Relaxed point defects in Lu3Al5O12 (Ia-3d)

Each is one defect in a periodic cell, named by the atoms that it adds and removes. Nearby atoms may have rearranged, and its site needn't be the most stable one. Unless it was free, the lattice is the bulk crystal's, which may come from another functional.

One interstitial O atom (Al20Lu12O49, charge +2, atomic moments summing to 1.8 μB), loosely relaxed in r2SCAN:
81
Lattice="5.9488 5.9488 -5.9488 5.9488 5.9488 5.9488 5.9488 -5.9488 -5.9488" pbc="T T T"
Al 11.867 -0.023 -11.839
O 11.514 0.627 -10.131
Al 10.368 -0.012 -8.972
Al 8.912 -2.984 -8.863
Al 8.937 2.955 -8.907
Al 14.852 2.968 -8.917
O 13.098 2.343 -8.571
O 9.264 1.186 -8.297
Al 11.92 3.003 -7.459
O 8.305 3.353 -7.132
O 7.725 -0.363 -6.563
O 11.196 1.769 -6.407
O 6.563 -4.213 -6.305
O 12.518 4.168 -6.281
Al 11.816 -0.069 -6.186
Al 8.935 -1.473 -5.927
Al 5.949 -0.032 -5.947
Lu 8.87 1.484 -5.929
Al 8.923 4.461 -5.917
Lu 14.86 4.455 -5.914
O 6.557 1.76 -5.575
O 10.163 -0.323 -5.338
O 7.722 5.587 -5.302
O 13.651 6.301 -5.307
O 12.577 1.067 -4.791
O 8.307 -2.596 -4.731
O 14.332 2.552 -4.72
O 9.522 3.328 -4.719
Lu 5.951 -2.986 -4.471
Al 5.93 2.952 -4.441
Lu 11.734 3.22 -4.446
O 6.298 -0.633 -4.179
O 11.503 5.382 -4.161
O 8.549 1.167 -3.578
O 15.172 4.732 -3.597
O 9.268 7.152 -3.578
O 4.731 2.332 -3.308
O 7.144 3.561 -3.325
O 13.078 8.327 -3.311
Lu 4.486 -0.003 -2.996
Al 7.405 -0.017 -2.972
Lu 7.431 5.921 -3.044
Lu 13.358 5.976 -2.957
Al 8.889 2.942 -2.945
Al 10.387 5.975 -2.934
Lu 10.304 -0.046 -2.848
O 13.054 3.563 -2.653
O 4.763 -2.355 -2.623
O 10.687 2.31 -2.632
O 9.283 4.73 -2.357
O 8.514 -1.213 -2.31
O 2.643 1.171 -2.26
O 5.565 5.268 -1.877
O 6.294 0.615 -1.768
O 11.526 6.569 -1.749
Lu 5.945 2.944 -1.48
Al 11.89 2.926 -1.483
Lu 11.859 8.893 -1.456
O 8.29 2.601 -1.182
O 3.586 3.345 -1.181
O 9.544 8.573 -1.189
O 7.749 6.284 -0.731
O 4.177 -0.366 -0.582
O 10.087 0.337 -0.596
O 11.274 4.145 -0.367
Al 5.941 0.041 0.001
Al 8.895 1.48 0.027
Lu 8.928 4.432 0.013
Al 8.965 7.396 -0.043
Lu 3.001 1.511 0.054
O 6.552 4.231 0.346
O 5.335 1.806 0.374
O 11.222 10.106 0.426
O 10.115 6.264 0.62
O 9.527 2.608 1.212
Al 5.94 3.025 1.503
O 6.34 6.293 2.234
O 8.598 4.721 2.406
O 4.724 3.621 2.638
Al 7.597 5.749 3.366
O 6.263 5.225 4.317

One interstitial O atom (Al20Lu12O49, charge +1, atomic moments summing to 0.9 μB), loosely relaxed in r2SCAN:
81
Lattice="5.9488 5.9488 -5.9488 5.9488 5.9488 5.9488 5.9488 -5.9488 -5.9488" pbc="T T T"
O 11.527 0.637 -10.123
Al 10.378 0.002 -8.967
Al 8.933 2.965 -8.91
Al 14.854 2.964 -8.91
O 13.094 2.349 -8.576
O 9.267 1.2 -8.31
Al 11.909 3.002 -7.463
O 8.318 3.344 -7.128
O 7.722 -0.361 -6.564
O 11.163 1.763 -6.449
O 6.565 -4.208 -6.304
O 12.5 4.167 -6.287
Al 11.812 -0.083 -6.187
Al 8.925 -1.483 -5.939
Lu 8.885 1.482 -5.929
Lu 14.854 4.435 -5.892
Al 8.934 4.454 -5.913
Al 5.926 5.923 -5.883
O 6.557 1.76 -5.576
O 10.151 -0.342 -5.35
O 7.734 5.584 -5.297
O 13.652 6.303 -5.309
O 12.45 0.992 -4.842
O 8.304 -2.604 -4.736
O 14.321 2.608 -4.724
O 9.548 3.319 -4.724
Lu 5.949 -2.982 -4.471
Al 5.937 2.949 -4.437
Lu 11.808 3.171 -4.434
O 6.299 -0.627 -4.181
O 11.521 5.368 -4.162
O 12.243 0.376 -3.658
O 8.553 1.168 -3.58
O 15.183 4.753 -3.578
O 9.278 7.148 -3.583
O 4.749 2.329 -3.298
O 7.159 3.561 -3.331
O 13.077 8.333 -3.309
Lu 4.481 0.004 -2.995
Al 7.406 -0.015 -2.973
Al 8.909 2.948 -2.954
Al 2.97 2.964 -2.952
Lu 7.442 5.922 -3.022
Lu 13.37 5.98 -2.955
Al 10.398 5.963 -2.941
Lu 10.298 -0.047 -2.825
O 4.762 -2.341 -2.633
O 10.682 2.325 -2.62
O 13.064 3.578 -2.628
O 9.292 4.727 -2.363
O 8.506 -1.219 -2.314
O 2.657 1.172 -2.255
O 5.568 5.255 -1.881
O 6.297 0.612 -1.767
O 11.53 6.562 -1.75
Lu 5.954 2.93 -1.489
Al 11.889 2.933 -1.482
Lu 11.854 8.895 -1.448
O 8.294 2.6 -1.187
O 3.588 3.337 -1.188
O 9.538 8.567 -1.194
O 7.752 6.291 -0.743
O 4.182 -0.368 -0.581
O 10.097 0.343 -0.584
O 11.273 4.15 -0.364
Al 5.945 0.031 0.003
Lu 3.004 1.502 0.044
Al 8.899 1.482 0.026
Lu 8.922 4.449 -0.008
Al 11.891 5.926 0.003
Al 8.92 7.425 -0.009
O 6.554 4.214 0.336
O 5.337 1.801 0.377
O 11.227 10.106 0.438
O 10.102 6.281 0.621
O 9.526 2.618 1.207
Al 5.939 3.026 1.503
O 8.585 4.732 2.409
O 4.722 3.617 2.637
Al 7.577 5.775 3.353
O 6.275 5.21 4.335

Lu in place of one O atom (Al20Lu13O47, charge -3), loosely relaxed in r2SCAN:
80
Lattice="5.9488 5.9488 -5.9488 5.9488 5.9488 5.9488 5.9488 -5.9488 -5.9488" pbc="T T T"
O 11.553 0.696 -10.039
Al 10.475 0.063 -8.749
O 13.137 2.615 -8.472
O 9.182 1.214 -8.332
O 11.489 1.079 -7.411
Al 11.765 2.944 -7.309
O 8.231 3.252 -7.045
O 7.679 -0.201 -6.536
O 6.579 -4.189 -6.287
O 12.653 4.246 -6.207
Al 8.68 -1.524 -5.963
Lu 9.373 1.512 -5.962
Al 5.927 -5.881 -5.88
Al 5.945 -0.101 -5.881
Al 8.826 4.459 -5.928
Lu 14.912 4.545 -5.914
Al 11.895 5.922 -5.916
O 5.856 1.823 -5.621
Lu 13.003 1.498 -5.506
O 10.009 -0.591 -5.388
O 7.69 5.62 -5.309
O 13.63 6.415 -5.262
O 8.22 -2.638 -4.715
O 9.407 3.415 -4.671
Lu 5.928 -2.961 -4.411
Al 5.804 3.055 -4.378
Lu 11.508 3.302 -4.372
O 6.385 -0.643 -4.138
O 11.438 5.493 -4.092
O 8.555 1.209 -3.693
O 9.217 7.217 -3.555
O 15.217 4.816 -3.518
O 7.134 3.436 -3.372
Lu 10.511 0.153 -3.164
O 4.759 2.286 -3.187
O 13.007 8.219 -3.249
Al 7.5 -0.002 -2.978
Al 3.012 2.958 -2.951
Al 8.939 -2.858 -2.942
Lu 4.43 -0.1 -2.908
Al 8.836 2.967 -2.942
Al 10.25 5.98 -2.869
Lu 13.353 5.956 -2.897
Al 14.817 8.906 -2.943
O 13.077 3.562 -2.732
Lu 7.359 6.159 -2.738
O 4.703 -2.358 -2.59
O 10.595 2.4 -2.506
O 8.689 -1.083 -2.355
O 9.152 4.712 -2.366
O 2.681 1.146 -2.27
O 5.481 4.766 -1.891
O 6.329 0.489 -1.755
O 11.353 6.503 -1.646
Lu 6.065 2.709 -1.507
Al 11.941 2.911 -1.515
Lu 11.921 9.156 -1.51
O 8.271 2.568 -1.206
O 3.341 3.304 -1.172
O 9.756 8.842 -1.246
O 8.502 6.653 -0.903
O 4.171 -0.469 -0.57
O 10.125 0.442 -0.498
O 11.478 4.119 -0.359
Al 5.695 5.335 -0.157
Al 9.841 7.509 -0.074
Lu 2.929 1.465 0.024
Al 8.92 1.559 0.062
Lu 8.645 4.621 0.086
O 5.189 1.651 0.328
O 6.525 3.789 0.346
O 11.294 10.261 0.459
O 10.165 6.003 0.84
O 8.84 8.517 1.14
O 9.493 2.717 1.227
Al 5.853 2.74 1.524
O 4.76 3.611 2.533
O 8.459 4.678 2.522
Al 7.393 6.063 2.892
O 6.269 5.399 4.176

Lu in place of one O atom (Al20Lu13O47, charge -2, atomic moments summing to 0.5 μB), loosely relaxed in r2SCAN:
80
Lattice="5.9488 5.9488 -5.9488 5.9488 5.9488 5.9488 5.9488 -5.9488 -5.9488" pbc="T T T"
O 11.515 0.621 -10.103
Al 10.458 0.008 -8.85
Al 8.96 2.908 -8.892
O 13.083 2.307 -8.539
O 9.302 1.175 -8.254
Al 11.971 2.923 -7.282
O 8.189 3.222 -7.248
O 7.656 -0.422 -6.582
O 6.499 -4.165 -6.341
O 10.085 5.376 -6.322
O 12.54 4.253 -6.187
O 10.918 2.172 -6.073
Al 8.578 4.447 -6.108
Lu 8.846 1.422 -5.97
Al 8.828 -1.536 -5.934
Al 5.913 -0.037 -5.905
Lu 14.896 4.424 -5.933
O 6.534 1.737 -5.519
O 13.753 6.358 -5.351
O 10.02 -0.433 -5.331
O 7.63 5.67 -5.334
O 8.836 3.232 -4.873
O 8.243 -2.66 -4.743
Lu 10.85 3.874 -4.625
Lu 5.946 -3.001 -4.443
Lu 12.668 1.948 -4.426
Al 5.91 2.945 -4.421
O 6.343 -0.705 -4.158
O 11.577 5.773 -4.077
O 9.276 7.204 -3.655
O 8.533 1.125 -3.518
O 15.28 4.768 -3.493
O 13.099 8.223 -3.352
O 4.812 2.312 -3.213
O 7.039 3.623 -3.232
Lu 7.482 5.906 -3.055
Lu 4.465 -0.047 -2.962
Lu 10.486 -0.025 -3.014
Al 8.766 2.889 -3.009
O 9.509 4.549 -3.03
Al 7.437 -0.09 -2.934
O 10.717 2.328 -2.886
Al 3.085 2.979 -2.906
Lu 13.391 5.929 -2.932
Al 8.903 8.891 -2.942
O 13.122 3.544 -2.689
Al 10.255 6.088 -2.684
O 4.818 -2.407 -2.551
O 8.561 -1.267 -2.321
O 2.749 1.11 -2.187
O 6.31 0.573 -1.748
O 5.665 5.394 -1.68
O 11.582 6.6 -1.672
Al 11.856 2.925 -1.606
Lu 5.937 3 -1.456
Lu 11.849 8.879 -1.463
O 8.866 6.052 -1.365
O 8.385 2.697 -1.2
O 3.604 3.347 -1.158
O 9.581 8.572 -1.192
O 10.145 0.373 -0.668
O 11.224 4.139 -0.441
Al 8.864 7.302 -0.059
Al 11.855 0.015 -0.011
Al 6.06 0.113 0.029
Lu 2.996 1.456 0.036
Al 8.991 1.528 -0.022
Lu 8.865 4.537 0.229
Al 5.9 5.772 0.189
O 5.297 1.787 0.286
O 6.604 4.054 0.381
O 11.274 10.116 0.413
O 10.19 6.276 0.784
O 9.58 2.599 1.234
O 8.731 8.604 1.252
Al 5.935 2.881 1.516
O 8.621 4.648 2.487
O 4.743 3.557 2.601
Al 7.42 5.903 2.959
O 6.362 5.19 4.264

Lu in place of one O atom (Al20Lu13O47, atomic moments summing to 0.6 μB), loosely relaxed in r2SCAN:
80
Lattice="5.9488 5.9488 -5.9488 5.9488 5.9488 5.9488 5.9488 -5.9488 -5.9488" pbc="T T T"
O 11.535 0.635 -10.085
Al 10.364 -0.008 -8.935
O 13.121 2.356 -8.566
O 9.235 1.181 -8.344
Al 11.917 2.985 -7.451
O 8.318 3.335 -7.179
O 7.65 -0.356 -6.629
O 6.579 -4.183 -6.441
O 11.108 1.825 -6.443
O 12.535 4.136 -6.28
Al 8.793 -1.513 -6.005
Al 11.607 0.06 -6.044
Lu 8.842 1.504 -5.964
Al 8.884 4.474 -5.967
Lu 14.832 4.457 -5.964
Al 11.916 5.928 -5.946
Al 5.819 5.782 -5.75
O 6.547 1.782 -5.615
O 9.965 -0.392 -5.408
O 7.722 5.632 -5.288
O 13.652 6.292 -5.325
O 8.243 -2.637 -4.775
O 14.303 2.491 -4.781
O 9.473 3.344 -4.766
Lu 5.939 -2.98 -4.464
Lu 11.756 2.938 -4.462
Al 5.917 2.895 -4.418
O 6.314 -0.606 -4.184
O 11.504 5.357 -4.187
O 8.551 1.211 -3.649
O 15.204 4.729 -3.602
O 9.285 7.18 -3.585
O 4.738 2.297 -3.277
O 7.108 3.592 -3.329
O 13.098 8.303 -3.345
Lu 10.537 -0.016 -3.152
Al 8.927 -2.916 -3.008
Al 7.461 0.007 -2.986
Al 2.995 2.986 -2.962
Al 8.856 2.974 -3.009
Al 10.388 5.954 -2.988
Lu 13.345 5.956 -3.006
Lu 4.462 -0.094 -2.922
Lu 7.431 5.982 -2.94
O 4.8 -2.38 -2.653
O 10.567 2.511 -2.588
O 13.098 3.644 -2.647
O 8.561 -1.197 -2.372
O 9.235 4.771 -2.378
O 2.688 1.157 -2.251
O 6.326 0.584 -1.761
O 5.549 5.324 -1.797
O 11.486 6.563 -1.773
Al 11.843 3.07 -1.559
Lu 5.96 2.961 -1.481
Lu 11.923 8.969 -1.513
O 9.618 8.66 -1.275
O 8.261 2.569 -1.224
O 3.572 3.321 -1.191
O 7.802 6.366 -0.683
O 4.195 -0.383 -0.593
O 10.11 0.305 -0.551
O 11.291 4.179 -0.342
Al 9.089 7.471 -0.183
Lu 9.01 4.366 -0.094
Al 8.904 1.443 -0.033
Al 11.89 5.959 -0.002
Lu 3.132 1.497 0.112
O 6.658 4.217 0.303
O 5.367 1.81 0.366
O 11.158 10.04 0.505
O 10.128 6.313 0.598
O 9.601 2.531 1.138
Al 6.009 3.058 1.473
Lu 7.648 6.286 1.626
O 8.759 4.605 2.235
O 4.746 3.607 2.55
Al 8.946 2.944 2.935
Al 6.94 6.706 3.992
O 6.257 5.191 4.489

One Al vacancy (Al19Lu12O48, charge -3), loosely relaxed in r2SCAN:
79
Lattice="5.9488 5.9488 -5.9488 5.9488 5.9488 5.9488 5.9488 -5.9488 -5.9488" pbc="T T T"
O 11.518 0.801 -9.908
Al 10.409 0.02 -8.871
O 13.12 2.393 -8.569
O 9.237 1.191 -8.256
Al 11.907 2.981 -7.464
O 8.351 3.338 -7.136
O 7.716 -0.401 -6.56
O 6.75 -3.955 -6.331
O 11.29 1.766 -6.349
O 12.492 4.173 -6.308
Al 8.931 -1.514 -5.942
Al 5.951 0.002 -5.949
Lu 8.915 1.471 -5.938
Al 8.978 4.458 -5.93
Lu 14.985 4.516 -5.948
O 6.632 1.75 -5.589
O 10.123 -0.358 -5.355
O 13.647 6.315 -5.267
O 7.942 5.569 -5.151
O 9.593 3.284 -4.76
O 8.343 -2.618 -4.728
O 14.261 2.63 -4.743
Lu 5.945 -3.084 -4.508
Al 5.933 2.922 -4.458
Lu 11.912 2.967 -4.478
O 6.311 -0.59 -4.173
O 12.258 0.682 -4.198
O 11.498 5.342 -4.184
O 8.579 1.209 -3.591
O 9.279 7.171 -3.557
O 15.239 4.762 -3.55
O 4.761 2.308 -3.286
O 7.139 3.549 -3.338
O 13.106 8.309 -3.321
Lu 7.39 5.944 -3.085
Al 2.976 -2.973 -2.975
Lu 4.477 -0.01 -2.965
Al 7.467 -0.006 -2.98
Al 2.977 2.976 -2.975
Al 8.925 2.975 -2.975
Al 10.383 5.957 -2.969
Lu 13.375 5.961 -2.985
Lu 10.452 0.002 -2.859
O 13.089 3.644 -2.667
O 4.744 -2.359 -2.628
O 10.713 2.401 -2.613
O 8.567 -1.223 -2.394
O 2.611 1.19 -2.403
O 9.271 4.742 -2.36
O 6.351 0.61 -1.767
O 11.54 6.541 -1.777
O 5.589 5.268 -1.748
Lu 5.939 2.985 -1.473
Al 11.918 3.029 -1.493
Lu 11.902 9.038 -1.443
O 8.257 2.667 -1.189
O 3.591 3.323 -1.207
O 9.503 8.567 -1.223
O 9.912 0.386 -0.798
O 4.202 -0.362 -0.681
O 7.726 6.308 -0.593
O 11.218 4.201 -0.363
Al 5.952 0.002 -0.001
Lu 2.867 1.442 -0.007
Al 8.872 1.493 -0.02
Lu 8.934 4.479 -0.011
Al 5.95 5.949 0
Al 8.919 7.464 -0.008
O 5.358 1.777 0.359
O 6.56 4.184 0.401
O 11.101 9.908 0.382
O 10.134 6.351 0.609
O 9.498 2.613 1.187
Al 5.943 2.97 1.516
O 8.616 4.76 2.306
O 4.727 3.556 2.618
Al 7.442 5.931 2.92
Al 2.974 2.975 2.973
O 6.332 5.154 3.958

One Al vacancy (Al19Lu12O48, charge -1, atomic moments summing to 1.7 μB), loosely relaxed in r2SCAN:
79
Lattice="5.9488 5.9488 -5.9488 5.9488 5.9488 5.9488 5.9488 -5.9488 -5.9488" pbc="T T T"
O 11.545 0.617 -10.125
Al 10.409 0 -8.924
O 13.088 2.38 -8.548
O 9.277 1.202 -8.306
Al 11.884 2.971 -7.43
O 8.306 3.327 -7.145
O 7.732 -0.381 -6.54
O 6.568 -4.17 -6.305
O 11.269 1.784 -6.295
O 12.54 4.178 -6.336
Lu 8.918 1.469 -5.972
Al 8.939 -1.496 -5.95
Al 5.957 -0.017 -5.931
Al 8.932 4.455 -5.942
Lu 14.867 4.479 -5.927
Al 5.955 5.945 -5.946
O 6.589 1.768 -5.566
O 7.719 5.573 -5.351
O 13.683 6.329 -5.36
O 10.133 -0.364 -5.332
O 14.255 2.621 -4.754
O 9.542 3.317 -4.752
O 8.288 -2.597 -4.743
Lu 5.954 -2.997 -4.452
Al 5.935 2.976 -4.47
Lu 11.89 2.997 -4.445
O 11.687 5.226 -4.262
O 6.3 -0.631 -4.158
O 12.252 0.609 -4.171
O 9.136 7.232 -3.693
O 8.572 1.185 -3.605
O 15.227 4.747 -3.594
O 7.138 3.566 -3.352
O 13.103 8.325 -3.352
O 4.741 2.359 -3.337
Al 8.917 -2.956 -2.956
Lu 4.457 -0.001 -2.974
Al 7.437 0 -2.975
Lu 10.411 0.001 -2.976
Al 8.916 2.956 -2.994
Al 14.866 2.979 -2.972
Lu 7.532 5.948 -2.975
Lu 13.281 5.947 -2.977
Al 14.866 8.917 -2.979
O 4.741 -2.361 -2.614
O 10.694 2.349 -2.612
O 13.103 3.572 -2.597
O 2.621 1.197 -2.366
O 8.573 -1.185 -2.346
O 9.134 4.665 -2.256
O 6.3 0.63 -1.791
O 5.596 5.331 -1.774
O 11.685 6.668 -1.688
Lu 5.954 2.996 -1.496
Al 11.889 2.982 -1.483
Lu 11.89 8.903 -1.506
O 8.288 2.596 -1.207
O 3.604 3.32 -1.191
O 9.542 8.578 -1.199
O 4.179 -0.367 -0.627
O 10.134 0.364 -0.618
O 7.718 6.325 -0.599
O 11.275 4.173 -0.346
Al 5.959 0.014 -0.017
Lu 2.986 1.468 0.013
Al 8.939 1.496 -0.001
Lu 8.932 4.48 -0.015
Al 5.954 5.952 -0.004
Al 8.931 7.441 -0.008
O 5.327 1.773 0.346
O 11.269 10.113 0.344
O 6.568 4.17 0.356
O 10.127 6.313 0.626
O 9.554 2.629 1.189
Al 5.94 2.966 1.481
O 8.569 4.751 2.365
O 4.746 3.599 2.611
Al 7.437 5.949 2.974
O 6.303 5.339 4.17

One Al vacancy (Al19Lu12O48, charge -2, atomic moments summing to 0.9 μB), loosely relaxed in r2SCAN:
79
Lattice="5.9488 5.9488 -5.9488 5.9488 5.9488 5.9488 5.9488 -5.9488 -5.9488" pbc="T T T"
O 11.552 0.613 -10.124
Al 8.917 -2.975 -8.912
Al 10.42 0 -8.921
O 13.082 2.389 -8.551
O 9.282 1.204 -8.312
Al 11.883 2.97 -7.435
O 8.307 3.324 -7.143
O 7.742 -0.363 -6.552
O 12.55 4.169 -6.35
O 6.57 -4.172 -6.295
O 11.269 1.789 -6.293
Al 8.938 -1.484 -5.96
Lu 8.921 1.481 -5.964
Al 5.961 0.002 -5.941
Al 8.936 4.451 -5.936
Lu 14.867 4.467 -5.93
Al 5.961 5.943 -5.939
Al 11.908 5.942 -5.949
O 6.601 1.779 -5.547
O 7.72 5.561 -5.352
O 10.134 -0.355 -5.338
O 13.688 6.309 -5.344
O 8.262 -2.543 -4.754
O 14.258 2.622 -4.752
O 9.539 3.31 -4.744
Lu 5.959 -2.993 -4.451
Al 5.932 2.976 -4.462
Lu 11.88 3.015 -4.44
O 11.698 5.199 -4.262
O 6.295 -0.614 -4.159
O 12.252 0.601 -4.171
O 9.143 7.256 -3.707
O 8.577 1.185 -3.596
O 15.232 4.743 -3.581
O 13.107 8.33 -3.355
O 4.739 2.355 -3.331
O 7.13 3.554 -3.345
Al 8.913 -2.975 -2.986
Lu 4.447 -0.002 -2.971
Al 7.438 -0.001 -2.973
Lu 10.416 0 -2.974
Al 8.911 2.975 -2.958
Lu 7.62 5.945 -2.971
Lu 13.253 5.946 -2.975
O 4.74 -2.357 -2.615
O 10.698 2.339 -2.599
O 13.107 3.567 -2.588
O 2.62 1.199 -2.373
O 8.578 -1.186 -2.349
O 9.144 4.64 -2.234
O 6.296 0.611 -1.784
O 5.602 5.333 -1.769
O 11.7 6.698 -1.681
Lu 5.963 2.99 -1.493
Al 11.893 2.977 -1.475
Lu 11.878 8.887 -1.503
O 8.263 2.538 -1.189
O 3.61 3.316 -1.183
O 9.539 8.584 -1.199
O 4.182 -0.375 -0.621
O 10.137 0.352 -0.609
O 7.718 6.335 -0.593
O 11.298 4.18 -0.343
Lu 8.949 4.475 -0.082
Al 8.939 1.478 0.015
Al 5.96 5.954 -0.006
Al 8.936 7.443 -0.008
Lu 3.006 1.47 0.085
O 5.35 1.768 0.348
O 11.268 10.109 0.348
O 6.57 4.171 0.351
O 10.132 6.319 0.624
O 9.557 2.63 1.185
Al 5.944 2.97 1.48
O 8.567 4.747 2.376
O 4.752 3.611 2.605
Al 8.919 2.972 2.966
Al 7.439 5.949 2.975
O 6.304 5.345 4.174

One Al vacancy (Al19Lu12O48, charge +1), loosely relaxed in r2SCAN:
79
Lattice="5.9488 5.9488 -5.9488 5.9488 5.9488 5.9488 5.9488 -5.9488 -5.9488" pbc="T T T"
O 11.595 0.672 -10.081
Al 10.467 0.009 -8.907
Al 8.918 2.956 -8.884
O 13.103 2.452 -8.485
O 9.284 1.176 -8.284
Al 11.88 3.028 -7.389
O 8.302 3.365 -7.138
O 7.606 -0.314 -6.625
O 6.568 -4.137 -6.284
O 11.309 1.764 -6.317
O 12.456 4.227 -6.209
Al 8.88 -1.442 -6
Lu 8.942 1.504 -5.996
Al 5.961 -5.891 -5.91
Al 8.951 4.479 -5.919
Lu 14.892 4.463 -5.943
Al 5.979 -0.059 -5.713
O 6.474 1.762 -5.692
O 10.097 -0.327 -5.394
O 7.725 5.587 -5.35
O 13.631 6.318 -5.295
O 8.225 -2.457 -4.753
O 14.289 2.609 -4.779
O 9.578 3.279 -4.785
Al 5.987 2.984 -4.459
Lu 5.98 -2.996 -4.404
Lu 11.944 2.882 -4.447
O 12.258 0.596 -4.195
O 6.3 -0.617 -4.054
O 11.456 5.177 -4.045
O 9.125 7.312 -3.729
O 8.562 1.176 -3.616
O 15.24 4.779 -3.592
O 4.789 2.373 -3.322
O 7.239 3.586 -3.346
O 12.996 8.198 -3.218
Al 8.923 -2.948 -2.992
Lu 10.409 0.004 -3.004
Al 8.978 2.913 -3.023
Al 3.003 2.961 -2.97
Lu 13.426 5.883 -3
Lu 7.607 6.046 -3.019
Lu 4.444 0.004 -2.884
Al 7.463 0.003 -2.908
O 10.797 5.432 -2.731
O 4.726 -2.342 -2.582
O 10.732 2.339 -2.611
O 13.13 3.59 -2.611
O 9.5 4.792 -2.538
O 2.627 1.207 -2.389
O 8.59 -1.18 -2.28
O 5.646 5.311 -1.783
O 6.336 0.665 -1.749
Lu 5.973 3.032 -1.481
Al 11.906 3.015 -1.467
Lu 11.91 9.141 -1.476
O 8.384 2.688 -1.208
O 3.591 3.355 -1.2
O 9.651 8.561 -1.211
O 4.183 -0.329 -0.607
O 10.116 0.373 -0.58
O 7.786 6.267 -0.64
O 11.285 4.202 -0.3
Al 5.927 0.066 -0.037
Al 8.908 1.499 0.011
Al 5.967 5.932 -0.03
Al 8.975 7.433 -0.042
Lu 2.974 1.526 0.104
Lu 8.921 4.467 0.112
O 5.338 1.783 0.355
O 6.585 4.151 0.403
O 11.298 10.174 0.412
O 10.16 6.3 0.607
O 9.486 2.598 1.252
Al 5.925 2.941 1.523
O 8.541 4.733 2.379
O 4.758 3.679 2.612
Al 7.436 5.97 2.974
O 6.294 5.387 4.186

One Al vacancy (Al19Lu12O48, charge +3), loosely relaxed in r2SCAN:
79
Lattice="5.9488 5.9488 -5.9488 5.9488 5.9488 5.9488 5.9488 -5.9488 -5.9488" pbc="T T T"
O 11.545 0.673 -10.076
Al 10.401 0.022 -8.909
Al 8.926 2.972 -8.88
O 13.203 2.358 -8.551
O 9.262 1.194 -8.267
Al 11.933 2.99 -7.422
O 8.302 3.391 -7.112
O 7.642 -0.355 -6.567
O 6.565 -4.122 -6.316
O 11.302 1.763 -6.332
O 12.479 4.221 -6.258
Lu 8.937 1.517 -5.977
Al 5.952 -5.879 -5.913
Al 8.911 -1.481 -5.934
Al 8.939 4.515 -5.897
Lu 14.877 4.506 -5.918
Al 5.989 -0.064 -5.716
O 6.459 1.753 -5.712
O 10.098 -0.332 -5.342
O 13.649 6.352 -5.338
O 7.782 5.708 -5.241
O 14.282 2.624 -4.796
O 8.407 -2.701 -4.705
O 9.575 3.355 -4.739
Lu 11.923 2.888 -4.475
Al 5.942 2.967 -4.482
Lu 5.941 -3.002 -4.438
O 12.249 0.617 -4.179
O 11.57 5.314 -4.215
O 6.346 -0.658 -4.066
O 8.545 1.217 -3.641
O 15.224 4.79 -3.628
O 7.167 3.6 -3.363
O 4.752 2.365 -3.341
O 13.021 8.239 -3.241
O 11.046 6.124 -3.136
Lu 10.415 0.079 -2.959
Al 8.921 2.928 -3.029
Al 14.883 2.994 -3.022
O 9.649 5.88 -2.99
Lu 13.47 5.92 -2.975
Al 8.906 -2.727 -2.894
Lu 4.455 -0.007 -2.934
Al 7.44 0.078 -2.916
Lu 7.337 5.934 -2.93
O 13.092 3.629 -2.655
O 4.773 -2.374 -2.606
O 10.704 2.361 -2.625
O 2.612 1.231 -2.397
O 8.563 -1.089 -2.261
O 9.32 4.694 -2.245
O 6.297 0.711 -1.767
O 5.589 5.313 -1.786
Lu 5.94 3.004 -1.487
Al 11.888 3.032 -1.499
Lu 11.947 9.15 -1.477
O 9.606 8.541 -1.267
O 8.349 2.689 -1.22
O 3.562 3.392 -1.244
O 4.16 -0.32 -0.655
O 10.137 0.399 -0.595
O 7.732 6.29 -0.63
O 11.304 4.223 -0.332
Lu 2.931 1.523 -0.199
Al 5.937 0.081 -0.065
Al 8.922 1.524 -0.005
Al 5.94 5.936 0.007
Al 8.955 7.432 -0.047
Lu 8.887 4.474 0.113
O 5.232 1.778 0.394
O 6.554 4.153 0.392
O 11.31 10.189 0.395
O 10.152 6.296 0.596
O 9.517 2.618 1.238
Al 5.91 2.948 1.52
O 8.559 4.743 2.39
O 4.735 3.645 2.644
Al 7.437 5.966 2.962
O 6.326 5.4 4.205
